Relaxed structures from a DFT study of one Re atom on free-standing graphene with a divacancy whose 4 rim atoms each carry one H

They can include metastable forms and reference structures, such as a clean host or a free molecule. Learned potentials proposed many of the starting structures, and made any amorphous part.

A slab (C70H4Re, net moment 3 μB), relaxed in r2SCAN+rVV10:
75
Lattice="14.7285 0 0 -7.3642 12.7552 0 0 0 14" pbc="T T F"
H 6.113 12.664 5.701
H -0.284 1.267 6.046
H -6.768 11.865 6.25
C 5.498 12.346 6.543
C 7.962 10.853 6.611
C 11.635 0.336 6.804
C 11.662 1.786 6.817
C 6.734 10.204 6.771
C 5.493 10.913 6.768
C -0.527 1.797 6.971
C 10.434 2.483 7.023
C 12.904 2.488 7.045
C -5.549 10.258 6.956
C 4.289 10.251 7.022
C 3.03 12.38 6.981
C 9.19 0.345 7.067
C 9.206 1.771 7.076
C 7.973 8.129 7.135
C 6.738 8.818 7.058
C 9.194 8.842 7.119
C 3.046 10.976 7.057
C 6.741 0.357 7.216
C 6.754 1.772 7.25
C 7.987 2.476 7.191
C 7.985 3.893 7.239
C 10.437 3.893 7.162
C 9.212 4.598 7.225
C 11.665 4.609 7.24
C 7.98 6.718 7.239
C -4.307 8.147 7.226
C 5.516 8.132 7.205
C 4.288 8.844 7.193
C -3.084 8.864 7.235
C -3.1 10.288 7.216
C 1.826 10.273 7.191
C -4.327 10.994 7.158
C -1.861 10.99 7.25
C 0.597 10.985 7.205
C -1.852 12.409 7.246
C 0.599 12.398 7.159
C 4.294 0.367 7.311
C 5.537 2.484 7.349
C -1.838 3.913 7.263
C 6.76 4.602 7.313
C -3.07 6.027 7.293
C 6.753 6.015 7.297
C 9.207 6.017 7.253
C -1.851 6.739 7.337
C 5.526 6.724 7.321
C 10.428 6.731 7.263
C -1.857 8.16 7.303
C 3.062 8.15 7.316
C -0.628 8.865 7.311
C 1.831 8.859 7.296
C -0.635 10.28 7.262
C -4.315 12.421 7.337
C 4.309 1.782 7.393
C 0.653 2.527 7.427
C 5.534 3.901 7.374
C -0.621 4.619 7.388
C 4.312 4.618 7.436
C -0.622 6.031 7.401
C 4.301 6.029 7.408
C 0.609 6.742 7.43
C 3.07 6.74 7.417
C 0.603 8.156 7.357
C 1.875 1.811 7.516
C 3.099 2.512 7.471
C 0.627 3.915 7.485
C 3.085 3.92 7.488
C 1.854 4.627 7.526
C 1.842 6.039 7.477
C 1.897 0.418 7.564
H -6.39 12.677 7.827
Re 13.14 0.66 8.299

A slab (C70H4Re, net moment 1 μB), relaxed in r2SCAN+rVV10:
75
Lattice="14.7285 0 0 -7.3642 12.7552 0 0 0 14" pbc="T T F"
H 13.637 0.18 5.906
H -6.664 11.901 5.904
C 6.729 10.211 6.273
C 5.477 10.934 6.272
C 5.509 8.109 6.422
C 4.267 8.827 6.423
C 6.737 8.793 6.387
C 4.246 10.232 6.389
C 7.93 10.985 6.477
C 5.547 12.361 6.478
C 6.751 6.008 6.631
C 5.518 6.706 6.555
C 7.978 6.718 6.638
C 3.047 8.133 6.556
C 7.969 8.128 6.553
C 1.826 8.852 6.631
C 1.827 10.269 6.64
C 3.053 10.967 6.555
C 6.758 4.595 6.738
C 4.289 6.011 6.655
C 3.059 6.72 6.655
C 0.599 8.152 6.738
C 9.193 8.869 6.702
C 3.083 12.397 6.703
C 9.218 0.347 6.798
C 11.673 0.344 6.756
C 9.224 1.761 6.848
C 7.99 2.475 6.831
C 5.533 3.894 6.802
C 7.986 3.888 6.797
C 4.299 4.606 6.791
C 9.217 4.597 6.815
C 1.838 6.027 6.79
C 9.209 6.014 6.755
C 0.604 6.74 6.801
C 10.426 6.733 6.797
C -4.31 8.157 6.797
C -1.853 8.158 6.831
C -3.088 8.87 6.847
C -0.628 8.861 6.797
C -5.54 10.282 6.756
C -0.629 10.282 6.815
C 0.602 10.983 6.756
C 0.617 12.397 6.798
C 6.756 0.352 6.854
C 6.761 1.772 6.852
C 5.537 2.484 6.883
C 10.454 2.464 6.915
C 3.079 3.916 6.94
C 10.443 3.891 6.897
C 1.85 4.626 6.94
C 11.661 4.613 6.904
C -3.075 6.028 6.853
C -0.619 6.039 6.882
C -1.848 6.743 6.851
C -3.095 10.286 6.914
C -1.854 10.99 6.897
C -1.838 12.406 6.906
C 4.306 0.369 7.011
C 11.685 1.747 6.97
C 4.308 1.784 7.003
C -1.835 3.915 7.01
C -0.611 4.624 7.002
C -4.332 10.993 6.969
C 3.091 2.509 7.091
C 0.625 3.932 7.09
C 12.91 2.502 7.156
C -4.29 12.432 7.156
C 1.888 1.818 7.356
C 0.629 2.545 7.356
C 1.946 0.436 7.467
C -0.598 1.905 7.468
H 14.115 0.879 7.814
H -6.299 12.665 7.812
Re 6.563 11.366 8.096

A slab (C70H4Re, net moment 5 μB), relaxed in r2SCAN+rVV10:
75
Lattice="14.7285 0 0 -7.3642 12.7552 0 0 0 14" pbc="T T F"
H 13.627 0.181 5.906
H -6.672 11.901 5.903
C 6.72 10.212 6.275
C 5.468 10.935 6.276
C 5.5 8.11 6.433
C 4.258 8.827 6.433
C 6.728 8.794 6.394
C 4.237 10.233 6.396
C 7.922 10.986 6.477
C 5.538 12.362 6.479
C 6.743 6.009 6.643
C 5.51 6.708 6.569
C 7.97 6.719 6.648
C 3.039 8.134 6.569
C 7.96 8.129 6.56
C 1.818 8.853 6.643
C 1.819 10.27 6.649
C 3.045 10.967 6.562
C 6.75 4.596 6.75
C 4.28 6.012 6.67
C 3.051 6.721 6.67
C 0.59 8.152 6.75
C 9.185 8.87 6.706
C 3.074 12.398 6.708
C 9.209 0.348 6.804
C 11.664 0.345 6.759
C 7.982 2.476 6.84
C 5.524 3.895 6.814
C 7.978 3.889 6.807
C 4.291 4.608 6.805
C 9.208 4.598 6.824
C 1.83 6.029 6.805
C 9.201 6.015 6.764
C 0.596 6.741 6.814
C 10.418 6.734 6.804
C -4.319 8.158 6.802
C -1.862 8.159 6.839
C -0.636 8.862 6.807
C -5.548 10.283 6.757
C -0.637 10.283 6.824
C 0.594 10.984 6.765
C 0.608 12.398 6.806
C 6.748 0.353 6.862
C 6.753 1.773 6.861
C 9.215 1.762 6.855
C 5.529 2.485 6.893
C 10.446 2.465 6.92
C 10.435 3.892 6.904
C 11.653 4.614 6.912
C -3.083 6.029 6.861
C -0.627 6.04 6.893
C -1.856 6.744 6.86
C -3.097 8.871 6.853
C -3.104 10.287 6.919
C -1.862 10.991 6.903
C -1.846 12.407 6.912
C 4.297 0.37 7.016
C 11.676 1.747 6.974
C 4.3 1.785 7.011
C -1.844 3.915 7.017
C 3.071 3.917 6.952
C -0.619 4.625 7.011
C 1.842 4.627 6.952
C -4.34 10.994 6.971
C 3.083 2.509 7.099
C 0.616 3.933 7.099
C 12.901 2.502 7.161
C -4.299 12.433 7.159
C 1.879 1.819 7.362
C 0.62 2.545 7.363
C 1.937 0.436 7.469
C -0.606 1.905 7.472
H 14.106 0.878 7.818
H -6.309 12.664 7.814
Re 6.556 11.37 8.097

A slab (C70H4Re, net moment 3 μB), relaxed in r2SCAN+rVV10:
75
Lattice="14.7285 0 0 -7.3642 12.7552 0 0 0 14" pbc="T T F"
H -6.718 11.896 5.213
H 13.741 0.131 5.429
C 7.99 10.86 5.5
C 6.766 10.215 5.585
C 5.51 10.948 5.619
C 5.472 12.338 5.631
C 6.755 8.81 5.786
C -5.524 10.239 5.817
C 4.295 10.236 5.802
C 11.679 0.312 5.922
C 5.528 8.108 5.876
C 7.986 8.111 5.867
C 4.298 8.82 5.879
C 9.212 8.82 5.905
C 3.075 10.952 5.898
C 9.217 0.324 6.023
C 9.227 1.74 6.034
C 7.999 2.449 6.05
C 7.994 3.867 6.047
C 6.767 4.575 6.047
C 6.764 5.99 5.988
C 9.217 5.99 6.02
C 5.532 6.7 5.975
C 7.989 6.694 5.955
C 10.443 6.703 6.047
C -4.288 8.12 6.008
C 3.075 8.121 5.989
C -3.068 8.836 6.03
C 1.845 8.833 6.012
C 1.843 10.245 5.976
C -4.304 10.969 6.048
C 0.619 10.957 6.029
C 0.624 12.375 6.038
C 3.078 12.368 5.954
C 6.764 0.329 6.072
C 6.769 1.745 6.083
C 11.695 1.739 6.147
C 10.463 2.447 6.084
C 5.543 2.457 6.146
C 5.539 3.869 6.116
C 10.449 3.867 6.11
C 9.22 4.575 6.056
C -3.061 6.002 6.121
C 4.305 5.997 6.068
C 3.079 6.707 6.079
C -1.84 8.13 6.086
C 0.616 8.129 6.088
C -0.609 8.837 6.081
C -3.079 10.262 6.05
C -0.612 10.253 6.064
C -1.839 10.964 6.086
C -1.831 12.378 6.102
C 4.312 0.332 6.208
C 4.315 1.75 6.248
C 4.311 4.581 6.153
C 11.667 4.583 6.166
C 1.852 6.005 6.189
C -1.836 6.714 6.153
C 0.62 6.713 6.179
C -1.847 3.878 6.341
C 3.092 3.881 6.286
C 1.861 4.598 6.314
C -0.606 6.01 6.251
C -4.286 12.384 6.296
C 3.1 2.467 6.369
C -0.605 4.597 6.4
C 12.878 2.465 6.451
C 0.637 3.899 6.468
C 1.935 0.368 6.648
C 1.896 1.75 6.618
C 0.657 2.495 6.769
H -6.32 12.587 6.929
C -0.646 1.88 7.023
H 14.067 0.819 7.227
Re -0.175 3.02 8.787

A slab (C70H4Re, net moment 3 μB), relaxed in r2SCAN+rVV10:
75
Lattice="14.7285 0 0 -7.3642 12.7552 0 0 0 14" pbc="T T F"
H 8.076 11.319 5.158
H 5.888 12.621 5.232
H -0.278 1.227 5.895
C 7.983 10.949 6.186
C 5.479 12.352 6.209
C 6.736 10.254 6.539
C 5.496 10.94 6.507
C 11.641 0.368 6.58
C -5.505 10.276 6.65
C 11.686 1.778 6.727
C -0.504 1.788 6.838
C 12.933 2.482 6.844
C 9.221 8.883 6.824
C -4.313 11.011 6.845
C 3.075 12.427 6.78
C 9.209 0.381 6.907
C 9.221 1.792 6.916
C 10.458 2.492 6.872
C 7.984 8.16 6.878
C 6.758 8.86 6.865
C -3.079 10.305 6.949
C 4.288 10.276 6.852
C 3.069 10.996 6.865
C 6.746 0.379 7.021
C 7.991 2.503 7.012
C -1.812 3.889 7.014
C 7.994 3.918 7.046
C 10.457 3.909 6.965
C 9.226 4.624 7.013
C 11.683 4.613 7.006
C -3.051 6.036 7.039
C 9.225 6.038 7.009
C 10.451 6.749 7.005
C 7.993 6.754 7.003
C -4.282 8.171 6.955
C 5.54 8.171 7.037
C -3.064 8.886 6.973
C 4.304 8.879 7.038
C -0.614 10.305 7.041
C 1.848 10.302 7.006
C -1.848 11.014 7.008
C 0.612 11.012 7.012
C -4.341 12.44 6.998
C -1.853 12.428 7.016
C 0.613 12.427 6.983
C 4.268 0.381 7.051
C 6.763 1.797 7.057
C 5.538 2.506 7.143
C 0.671 2.555 7.149
C -0.593 4.634 7.14
C 6.77 4.628 7.12
C 6.768 6.047 7.097
C -1.828 6.758 7.082
C 5.544 6.758 7.139
C -1.832 8.174 7.052
C 0.621 8.18 7.148
C 3.08 8.18 7.149
C -0.607 8.885 7.082
C 1.851 8.887 7.113
C 1.795 0.412 7.204
C 1.876 1.833 7.219
C 4.308 1.802 7.159
C 3.101 2.528 7.228
C 5.543 3.924 7.18
C 0.643 3.952 7.226
C 4.321 4.644 7.242
C -0.601 6.049 7.155
C 4.316 6.058 7.226
C 0.626 6.765 7.206
C 3.088 6.767 7.236
C 3.096 3.944 7.271
C 1.87 4.655 7.29
C 1.861 6.066 7.265
Re 7.279 12.464 7.432
H 7.587 11.635 8.842

A slab (C70H4Re, net moment 3 μB), relaxed in r2SCAN+rVV10:
75
Lattice="14.7285 0 0 -7.3642 12.7552 0 0 0 14" pbc="T T F"
H 0.779 0.244 5.635
H -0.651 1.237 6.051
H 7.98 11.307 6.401
H 5.869 12.515 6.385
Re 0.151 0.266 7.173
C 7.925 10.932 7.518
C 5.535 12.31 7.518
C 11.695 0.341 7.825
C 6.712 10.199 7.761
C 5.499 10.9 7.768
C -5.535 10.28 7.852
C 11.697 1.755 7.995
C 6.743 8.819 8.017
C 9.201 8.869 8.017
C 4.281 10.239 8.006
C -4.315 10.991 8.001
C 3.07 10.972 8.031
C 3.099 12.397 7.973
C 9.233 0.353 8.086
C 9.233 1.766 8.111
C 10.467 2.466 8.104
C 7.981 8.133 8.06
C -4.298 8.163 8.139
C -3.073 8.872 8.149
C -3.081 10.288 8.107
C -4.301 12.417 8.132
C 0.632 12.403 8.146
C 1.87 0.404 8.174
C 4.303 0.361 8.21
C 6.767 0.357 8.184
C -0.578 1.848 8.194
C 6.773 1.774 8.212
C 8.003 2.478 8.186
C 12.919 2.495 8.175
C 7.999 3.891 8.22
C 10.457 3.891 8.199
C 9.229 4.6 8.215
C 6.764 6.018 8.245
C 9.221 6.019 8.205
C 7.99 6.727 8.178
C 10.437 6.742 8.205
C 5.522 8.13 8.169
C -1.842 8.165 8.231
C 4.293 8.839 8.164
C -0.615 8.87 8.241
C 1.845 8.864 8.246
C -0.615 10.287 8.198
C 1.846 10.279 8.155
C -1.845 10.993 8.168
C 0.617 10.99 8.169
C -1.831 12.409 8.184
C 1.885 1.808 8.284
C 4.316 1.78 8.262
C 0.629 2.541 8.327
C 3.102 2.511 8.288
C 5.547 2.484 8.265
C -1.829 3.912 8.294
C 0.632 3.946 8.347
C 3.091 3.923 8.334
C 5.544 3.899 8.295
C -0.606 4.631 8.343
C 4.316 4.617 8.335
C 6.771 4.602 8.265
C 11.672 4.617 8.254
C -3.063 6.035 8.255
C -0.611 6.048 8.336
C 4.308 6.027 8.332
C 3.079 6.739 8.34
C 5.535 6.723 8.267
C -1.838 6.75 8.282
C 0.618 6.751 8.343
C 3.068 8.149 8.269
C 0.614 8.163 8.289
C 1.862 4.637 8.359
C 1.852 6.044 8.365

A slab (C70H4Re, net moment 3 μB), relaxed in r2SCAN+rVV10:
75
Lattice="14.7285 0 0 -7.3642 12.7552 0 0 0 14" pbc="T T F"
H 0.963 0.606 5.736
H 5.877 12.721 6.249
H 7.956 11.534 6.362
Re 0.128 0.417 7.194
C 5.523 12.389 7.348
C 6.674 10.204 7.442
C 7.915 10.94 7.384
C 5.481 10.939 7.452
C 6.716 8.822 7.614
C -5.529 10.282 7.645
C 11.675 0.37 7.724
C 5.494 8.136 7.734
C 7.962 8.146 7.698
C 9.191 8.874 7.72
C 4.262 10.266 7.655
C 7.969 6.743 7.827
C 4.271 8.856 7.751
C -4.327 11.012 7.846
C 3.052 10.995 7.755
C 3.082 12.421 7.803
C 9.214 0.372 7.931
C 11.663 1.781 7.93
C 4.286 6.045 7.949
C 6.742 6.034 7.883
C 9.2 6.038 7.908
C 5.51 6.735 7.858
C 3.058 6.756 7.946
C 10.42 6.756 7.915
C -4.31 8.173 7.854
C 3.048 8.165 7.868
C -3.089 8.887 7.9
C 1.825 8.88 7.891
C -3.093 10.305 7.917
C 1.828 10.298 7.862
C 0.601 11.007 7.941
C 6.753 0.376 8.036
C 6.756 1.794 8.048
C 9.209 1.788 7.963
C 7.98 2.499 8.005
C 10.435 2.494 7.972
C 5.526 3.921 8.036
C 7.977 3.914 7.985
C 10.429 3.916 8.008
C 4.3 4.638 8.031
C 6.75 4.623 7.973
C 9.202 4.624 7.972
C 11.646 4.639 8.034
C -3.082 6.054 7.987
C -0.627 6.061 8.035
C 1.832 6.061 8.007
C -1.856 6.766 7.996
C 0.6 6.765 7.998
C -1.857 8.18 7.956
C 0.597 8.179 7.953
C -0.631 8.886 7.958
C -0.629 10.304 7.968
C -1.859 11.011 7.994
C -4.303 12.436 8.037
C 0.616 12.422 7.972
C 4.296 0.38 8.118
C 1.896 0.455 8.058
C 4.306 1.805 8.133
C 3.098 2.543 8.147
C 5.531 2.506 8.084
C 12.865 2.522 8.11
C -1.859 3.935 8.109
C 3.078 3.948 8.083
C 0.615 3.962 8.083
C -0.623 4.647 8.088
C 1.843 4.654 8.057
C -1.843 12.426 8.055
C 1.885 1.846 8.227
C -0.628 1.869 8.189
C 0.618 2.552 8.194
H 7.814 11.756 8.264

A slab (C70H4Re, net moment 3 μB), relaxed in r2SCAN+rVV10:
75
Lattice="14.7285 0 0 -7.3642 12.7552 0 0 0 14" pbc="T T F"
H 5.713 12.655 5.271
H 8.128 11.392 5.362
H 0.119 0.457 6.152
C 8.017 10.912 6.335
C 5.476 12.385 6.299
C 6.758 10.233 6.602
C 5.529 10.956 6.632
C 11.667 0.37 6.822
C -5.475 10.26 6.798
C 8.01 8.148 7.002
C 6.776 8.849 6.956
C 9.248 8.863 6.972
C 4.313 10.277 6.972
C -4.299 11.001 7.042
C 3.09 10.993 7.015
C 3.093 12.422 6.991
C 9.233 0.371 7.144
C 11.716 1.76 7.065
C 8.015 6.744 7.15
C -4.259 8.159 7.131
C 5.557 8.162 7.128
C 4.325 8.877 7.132
C 6.766 0.371 7.244
C 9.246 1.784 7.173
C 8.014 2.495 7.241
C 10.484 2.478 7.166
C 10.481 3.9 7.227
C 9.252 4.613 7.233
C 11.709 4.608 7.246
C -3.028 6.028 7.246
C 6.787 6.04 7.234
C 9.249 6.03 7.195
C 10.473 6.737 7.196
C 5.562 6.75 7.247
C -1.812 8.171 7.237
C -3.044 8.879 7.161
C 1.871 8.881 7.24
C -3.062 10.299 7.15
C -0.597 10.301 7.23
C 1.869 10.296 7.157
C -1.829 11.007 7.218
C 0.633 11.006 7.198
C -4.332 12.44 7.233
C -1.834 12.424 7.24
C 0.633 12.419 7.2
C 4.29 0.377 7.288
C 6.782 1.792 7.275
C 5.559 2.5 7.343
C 12.968 2.46 7.257
C -1.786 3.894 7.296
C 8.017 3.909 7.256
C 6.79 4.621 7.291
C 4.333 6.05 7.339
C -1.807 6.753 7.277
C 3.106 6.761 7.34
C 0.64 8.175 7.294
C 3.098 8.175 7.251
C -0.59 8.88 7.255
C 1.825 0.414 7.431
C 4.324 1.794 7.376
C 5.563 3.918 7.352
C -0.578 4.631 7.387
C 4.337 4.637 7.392
C -0.582 6.05 7.35
C 1.88 6.059 7.394
C 0.644 6.762 7.357
C -0.531 1.791 7.48
C 1.893 1.821 7.509
C 0.658 2.542 7.524
C 3.113 2.52 7.458
C 0.655 3.944 7.468
C 3.112 3.938 7.454
C 1.886 4.649 7.455
Re 7.203 12.495 7.554
H 5.991 12.683 8.729

A slab (C70H4Re, net moment 3 μB), relaxed in r2SCAN+rVV10:
75
Lattice="14.7285 0 0 -7.3642 12.7552 0 0 0 14" pbc="T T F"
H 13.58 0.131 5.187
H -6.679 11.827 5.187
C 6.728 10.246 5.788
C 5.508 10.951 5.788
C 5.52 8.147 5.943
C 4.294 8.855 5.944
C 6.745 8.85 5.898
C 4.29 10.268 5.9
C 7.941 11.007 5.92
C 5.56 12.381 5.92
C 5.532 6.739 6.04
C 3.069 8.161 6.041
C 7.985 8.163 6.018
C 3.075 10.997 6.02
C 11.695 0.366 6.127
C 6.768 4.625 6.149
C 4.306 6.04 6.115
C 6.763 6.039 6.079
C 9.22 6.044 6.148
C 3.076 6.75 6.115
C 7.991 6.751 6.076
C 1.847 8.877 6.082
C 9.205 8.891 6.114
C -5.532 10.313 6.128
C 1.85 10.297 6.08
C 3.096 12.418 6.115
C 6.77 0.377 6.217
C 9.23 0.372 6.176
C 6.772 1.794 6.22
C 9.23 1.789 6.196
C 8.001 2.501 6.195
C 10.458 2.494 6.228
C 5.543 3.921 6.205
C 7.997 3.916 6.175
C 10.451 3.917 6.226
C 4.314 4.631 6.207
C 9.225 4.625 6.181
C 11.673 4.636 6.243
C -3.06 6.053 6.213
C 1.852 6.053 6.207
C -1.834 6.763 6.218
C 0.623 6.762 6.204
C 10.44 6.761 6.176
C -4.294 8.181 6.174
C -1.836 8.18 6.195
C 0.62 8.175 6.151
C -3.067 8.889 6.196
C -0.609 8.885 6.177
C -3.07 10.305 6.231
C -0.608 10.302 6.185
C -1.835 11.01 6.23
C 0.623 11.008 6.153
C -1.823 12.428 6.247
C 0.634 12.422 6.179
C 4.319 0.384 6.333
C 4.322 1.802 6.348
C 11.686 1.78 6.269
C 5.546 2.505 6.257
C -1.828 3.933 6.329
C 3.09 3.936 6.317
C -0.602 4.645 6.345
C 1.863 4.645 6.316
C -0.605 6.056 6.255
C -4.303 11.011 6.271
C 3.101 2.526 6.422
C 12.901 2.514 6.42
C 0.636 3.949 6.42
C -4.274 12.43 6.423
C 1.891 1.832 6.598
C 0.639 2.554 6.597
C 1.931 0.41 6.708
C -0.612 1.878 6.706
Re 0.06 0.106 7.186
H 6.685 11.582 7.855
H 0.165 0.288 8.813

A slab (C70H4Re, net moment 3 μB), relaxed in r2SCAN+rVV10:
75
Lattice="14.7285 0 0 -7.3642 12.7552 0 0 0 14" pbc="T T F"
H 13.46 0.119 5.322
H -6.626 11.716 5.323
C 8.003 10.945 6.113
C 5.476 12.404 6.111
C 6.746 10.255 6.25
C 5.506 10.97 6.249
C 11.646 0.385 6.446
C -5.491 10.279 6.45
C 6.759 8.858 6.524
C 4.29 10.283 6.523
C 7.994 8.161 6.576
C 9.23 8.871 6.566
C 3.069 11.004 6.574
C 3.066 12.43 6.563
C 9.21 0.381 6.695
C 9.228 1.796 6.727
C 11.697 1.778 6.674
C 10.466 2.493 6.734
C 9.231 6.041 6.745
C 10.456 6.747 6.749
C 7.999 6.753 6.699
C -4.276 8.168 6.698
C 5.537 8.168 6.66
C -3.06 8.891 6.73
C 4.304 8.881 6.659
C -3.075 10.311 6.738
C 1.847 10.305 6.698
C -4.31 11.019 6.678
C 0.615 11.016 6.745
C 0.613 12.43 6.748
C 6.749 0.384 6.799
C 6.766 1.802 6.824
C 7.999 2.507 6.786
C 8.002 3.92 6.798
C 10.463 3.913 6.784
C 6.774 4.631 6.825
C 9.235 4.624 6.78
C 11.694 4.616 6.806
C -3.044 6.038 6.798
C 6.771 6.049 6.768
C -1.824 6.762 6.824
C 5.544 6.758 6.771
C -1.83 8.182 6.789
C 0.622 8.183 6.825
C 3.079 8.181 6.77
C -0.607 8.891 6.8
C 1.852 8.889 6.768
C -0.615 10.311 6.782
C -1.844 11.018 6.788
C -1.851 12.437 6.809
C 4.28 0.392 6.873
C 4.313 1.806 6.943
C 5.545 2.512 6.892
C 12.954 2.464 6.867
C -1.802 3.903 6.869
C 5.548 3.929 6.887
C -0.594 4.639 6.941
C 4.321 4.647 6.92
C -0.599 6.059 6.891
C 1.862 6.067 6.92
C 4.316 6.058 6.858
C 0.627 6.77 6.887
C 3.087 6.768 6.858
C -4.345 12.451 6.871
C 3.101 2.532 7.026
C 3.097 3.949 6.993
C 0.641 3.952 7.024
C 1.87 4.657 6.992
C 1.822 0.429 7.1
C -0.541 1.793 7.097
C 1.886 1.837 7.117
C 0.646 2.552 7.116
Re 7.222 12.512 7.307
H 7.864 11.858 8.678
H 6.33 12.741 8.675

A slab (C70H4Re, net moment 3 μB), relaxed in r2SCAN+rVV10:
75
Lattice="14.7285 0 0 -7.3642 12.7552 0 0 0 14" pbc="T T F"
H 7.124 12.344 5.227
Re 0.185 0.324 6.624
C 5.507 8.123 6.74
C 4.28 8.831 6.739
C 6.736 8.831 6.725
C 6.738 10.242 6.659
C 4.279 10.25 6.724
C 5.499 10.957 6.66
C 7.929 10.995 6.703
C 5.556 12.365 6.706
C 4.282 6.001 6.848
C 6.742 6.008 6.825
C 3.055 6.709 6.846
C 5.508 6.71 6.796
C 7.967 6.722 6.827
C 3.055 8.126 6.793
C 7.966 8.143 6.796
C 1.83 8.844 6.817
C 1.836 10.262 6.82
C 3.067 10.971 6.795
C 6.765 0.343 6.943
C 9.225 0.342 6.914
C 11.714 0.333 6.924
C 9.213 1.76 6.927
C 7.982 2.466 6.92
C 5.516 3.883 6.934
C 7.973 3.888 6.904
C 4.285 4.584 6.932
C 6.745 4.593 6.878
C 9.195 4.6 6.916
C -3.087 6.031 6.944
C 1.826 6.004 6.929
C 9.192 6.018 6.884
C -1.857 6.731 6.946
C 0.603 6.718 6.927
C 10.415 6.741 6.905
C -1.857 8.146 6.909
C 0.603 8.138 6.868
C -4.318 8.161 6.909
C -0.621 8.85 6.891
C -3.084 8.859 6.917
C 9.178 8.88 6.875
C -5.57 10.312 6.917
C -0.615 10.264 6.904
C 0.613 10.97 6.876
C 0.629 12.391 6.904
C 3.1 12.389 6.879
C 6.757 1.759 6.952
C 5.521 2.467 7.003
C 10.441 2.472 6.986
C 3.059 3.875 7.049
C 10.426 3.893 6.977
C 1.825 4.588 7.048
C 11.64 4.613 7.001
C -0.625 6.015 6.998
C -3.081 10.28 6.974
C -1.843 10.977 6.965
C -1.826 12.388 6.994
C 4.302 1.765 7.142
C 11.673 1.772 7.092
C -0.623 4.608 7.142
C -4.303 10.996 7.082
C 4.318 0.336 7.154
C 3.071 2.47 7.203
C -1.869 3.909 7.159
C 0.602 3.896 7.203
C 12.842 2.521 7.331
C -4.24 12.382 7.324
C 1.861 1.776 7.571
C 0.607 2.501 7.572
C 1.947 0.338 7.816
C -0.681 1.856 7.82
H 7.121 12.334 7.953
H 13.892 1.349 8.773
H -5.776 12.703 8.77

A slab (C70H4Re, net moment 3 μB), relaxed in r2SCAN+rVV10:
75
Lattice="14.7285 0 0 -7.3642 12.7552 0 0 0 14" pbc="T T F"
H 13.536 0.024 5.437
H -6.755 11.736 5.434
Re 0.204 0.357 6.504
C 6.734 10.246 6.545
C 5.505 10.956 6.548
C 7.946 11.014 6.521
C 5.563 12.39 6.527
C 5.511 8.133 6.735
C 7.972 8.149 6.743
C 4.287 8.84 6.737
C 6.74 8.844 6.674
C 4.288 10.26 6.679
C 11.708 0.35 6.808
C 6.745 6.015 6.819
C 5.512 6.718 6.807
C 7.972 6.731 6.798
C 3.061 8.133 6.809
C 1.836 8.85 6.823
C 9.185 8.883 6.802
C -5.552 10.316 6.797
C 1.842 10.27 6.805
C 3.069 10.979 6.752
C 3.099 12.397 6.813
C 6.767 0.35 6.918
C 9.227 0.348 6.872
C 6.757 1.765 6.931
C 9.213 1.768 6.882
C 7.983 2.474 6.893
C 10.438 2.48 6.925
C 5.518 3.889 6.934
C 7.976 3.894 6.882
C 10.427 3.899 6.933
C 4.288 4.59 6.943
C 6.747 4.601 6.873
C 9.198 4.606 6.885
C -3.082 6.036 6.914
C 1.83 6.009 6.943
C 4.287 6.008 6.869
C 9.197 6.025 6.852
C -1.851 6.735 6.927
C 0.608 6.724 6.934
C 3.059 6.717 6.869
C 10.419 6.746 6.87
C 0.61 8.144 6.873
C -4.313 8.166 6.862
C -1.85 8.151 6.886
C -3.077 8.863 6.873
C -0.617 8.856 6.879
C -3.072 10.281 6.916
C -0.611 10.27 6.884
C -1.838 10.98 6.929
C 0.618 10.978 6.858
C 0.631 12.397 6.878
C 11.673 1.775 6.997
C 5.523 2.472 6.99
C 3.061 3.878 7.045
C 1.827 4.59 7.046
C 11.645 4.618 6.962
C -0.622 6.02 6.989
C -4.3 10.997 6.986
C -1.824 12.395 6.961
C 4.32 0.341 7.109
C 4.302 1.766 7.114
C -1.866 3.912 7.113
C -0.622 4.61 7.115
C 3.07 2.47 7.173
C 0.603 3.894 7.175
C -4.246 12.382 7.244
C 12.845 2.515 7.251
C 1.856 1.766 7.506
C 0.601 2.49 7.507
C 1.926 0.324 7.688
C -0.683 1.831 7.693
H 13.898 1.178 8.566
H -5.928 12.624 8.561

A slab (C70H4Re, net moment 3 μB), relaxed in r2SCAN+rVV10:
75
Lattice="14.7285 0 0 -7.3642 12.7552 0 0 0 14" pbc="T T F"
H 13.086 0.027 5.365
H -6.492 11.271 5.357
H 0.281 0.328 6.134
C 5.388 12.412 6.334
C 8.036 10.918 6.369
C 6.739 10.261 6.634
C 5.483 10.974 6.6
C 11.587 0.38 6.848
C 6.743 8.869 7.008
C -5.511 10.266 6.978
C 4.275 10.289 6.98
C 3.043 10.998 7.044
C 3.026 12.428 7.03
C 11.658 1.763 7.129
C 7.969 8.158 7.104
C 4.287 8.886 7.145
C 9.206 8.869 7.137
C 9.175 0.376 7.21
C 9.194 1.788 7.245
C 10.433 2.483 7.245
C 7.972 6.751 7.24
C 5.522 8.175 7.151
C 1.827 10.297 7.207
C -4.332 11.001 7.235
C 6.722 0.375 7.33
C 6.738 1.794 7.349
C 12.924 2.447 7.338
C 7.967 2.5 7.313
C 7.972 3.914 7.33
C 10.433 3.903 7.329
C 6.745 4.626 7.346
C 9.205 4.617 7.331
C 6.744 6.045 7.288
C 9.203 6.035 7.311
C 10.429 6.739 7.341
C 5.521 6.759 7.277
C -4.303 8.16 7.303
C 3.061 8.179 7.275
C -3.083 8.876 7.333
C 1.831 8.881 7.287
C -3.096 10.295 7.326
C -0.635 10.299 7.342
C 0.591 11.006 7.278
C -1.872 12.424 7.347
C 0.585 12.421 7.279
C 4.258 0.379 7.398
C 5.515 2.503 7.409
C -1.831 3.882 7.407
C 5.519 3.923 7.398
C 4.294 4.641 7.423
C 11.666 4.604 7.364
C -3.071 6.026 7.382
C 1.84 6.058 7.446
C 4.293 6.055 7.363
C -1.848 6.748 7.407
C 0.605 6.758 7.434
C 3.065 6.764 7.37
C -1.852 8.167 7.379
C 0.602 8.173 7.372
C -0.629 8.878 7.368
C -1.866 11.006 7.354
C -4.347 12.429 7.4
C -0.569 1.757 7.535
C 4.288 1.797 7.46
C 3.072 2.519 7.532
C 3.07 3.938 7.495
C -0.618 4.621 7.487
C 1.843 4.645 7.514
C -0.622 6.043 7.453
Re 7.137 12.458 7.495
C 1.858 1.827 7.642
C 0.619 2.526 7.613
C 0.615 3.936 7.552
C 1.808 0.401 7.66
H 1.157 0 8.643
